Relaxed point defects in MgZn2Te2Se (Cmc21)

Each is one defect in a periodic cell, named by the atoms that it adds and removes. Nearby atoms may have rearranged, and its site needn't be the most stable one. Unless it was free, the lattice is the bulk crystal's, which may come from another functional.

One interstitial Zn atom (Mg16Se16Te32Zn33, charge +2), relaxed in r2SCAN+rVV10:
97
Lattice="12.7451 -7.3957 0 -12.7451 -7.3957 0 0 -7.3957 -14.0594" pbc="T T T"
Mg -6.386 -17.372 -14.042
Mg 6.385 -17.372 -14.041
Te -2.196 -17.24 -11.599
Te 2.196 -17.239 -11.6
Te -8.438 -13.624 -11.63
Te -4.178 -13.578 -11.615
Te 4.179 -13.58 -11.613
Te 8.436 -13.624 -11.631
Te -2.168 -9.869 -11.614
Te 2.167 -9.869 -11.614
Zn 0 -18.552 -11.524
Se 0 -13.427 -11.502
Se -6.372 -9.834 -11.463
Se 6.372 -9.834 -11.464
Se -0.002 -6.165 -11.501
Zn -2.047 -12.329 -10.685
Zn 2.048 -12.329 -10.686
Zn -4.322 -8.696 -10.683
Zn 4.321 -8.696 -10.683
Zn -4.55 -15.914 -10.566
Zn 4.548 -15.918 -10.564
Zn -10.488 -12.475 -10.613
Zn 10.489 -12.479 -10.616
Mg -0.001 -15.713 -10.467
Mg -6.333 -12.202 -10.473
Mg 6.333 -12.202 -10.473
Mg 0 -8.635 -10.43
Te -2.153 -12.277 -8.067
Te 2.153 -12.277 -8.067
Te -4.216 -8.585 -8.068
Te 4.215 -8.585 -8.068
Te -4.226 -15.975 -8.011
Se -0.001 -16.043 -7.952
Te 4.225 -15.976 -8.01
Te -10.579 -12.287 -8.037
Te 10.579 -12.288 -8.039
Se -6.365 -12.355 -7.929
Se 6.365 -12.355 -7.929
Se 0 -8.664 -7.904
Zn -2.042 -17.189 -7.191
Zn 2.039 -17.188 -7.19
Zn -8.388 -13.52 -7.169
Zn -4.312 -13.475 -7.169
Zn 4.312 -13.475 -7.169
Zn 8.388 -13.52 -7.169
Zn -2.062 -9.804 -7.177
Zn 2.061 -9.805 -7.176
Mg 0 -13.655 -6.974
Mg -6.346 -9.982 -6.96
Mg 6.345 -9.982 -6.961
Mg -0.001 -6.289 -6.966
Te -10.579 -9.895 -4.575
Te -2.161 -9.892 -4.551
Te 2.162 -9.892 -4.55
Te 10.578 -9.895 -4.576
Te -4.216 -6.199 -4.553
Te 4.217 -6.2 -4.552
Te -4.213 -13.584 -4.549
Te 4.213 -13.584 -4.548
Se 0 -13.519 -4.417
Se -6.372 -9.819 -4.413
Se 6.373 -9.819 -4.414
Se 0 -6.115 -4.421
Zn -2.047 -12.371 -3.7
Zn 2.048 -12.371 -3.7
Zn -8.42 -8.67 -3.7
Zn -4.324 -8.678 -3.693
Zn 4.325 -8.678 -3.692
Zn 8.421 -8.67 -3.701
Zn -2.056 -4.976 -3.699
Zn 2.056 -4.976 -3.699
Mg 0 -15.914 -3.511
Mg -6.375 -12.202 -3.479
Mg 6.376 -12.202 -3.479
Mg 0 -8.506 -3.497
Te -8.531 -8.589 -1.064
Te 8.532 -8.589 -1.064
Te -2.171 -4.893 -1.064
Te 2.171 -4.893 -1.064
Te -2.158 -12.289 -1.046
Te 2.157 -12.289 -1.046
Te -4.23 -8.593 -1.049
Te 4.23 -8.592 -1.049
Se 0 -8.648 -0.916
Se -6.365 -4.964 -0.914
Se 6.365 -4.964 -0.914
Se 0 -1.319 -0.947
Zn -2.058 -9.794 -0.265
Zn 2.059 -9.794 -0.266
Zn -8.411 -6.115 -0.223
Zn -4.321 -6.114 -0.2
Zn 4.32 -6.114 -0.199
Zn 8.411 -6.115 -0.223
Zn -2.064 -2.423 -0.201
Zn 2.063 -2.423 -0.201
Mg -0.001 -13.735 -0.081
Mg 0 -6.248 -0.007
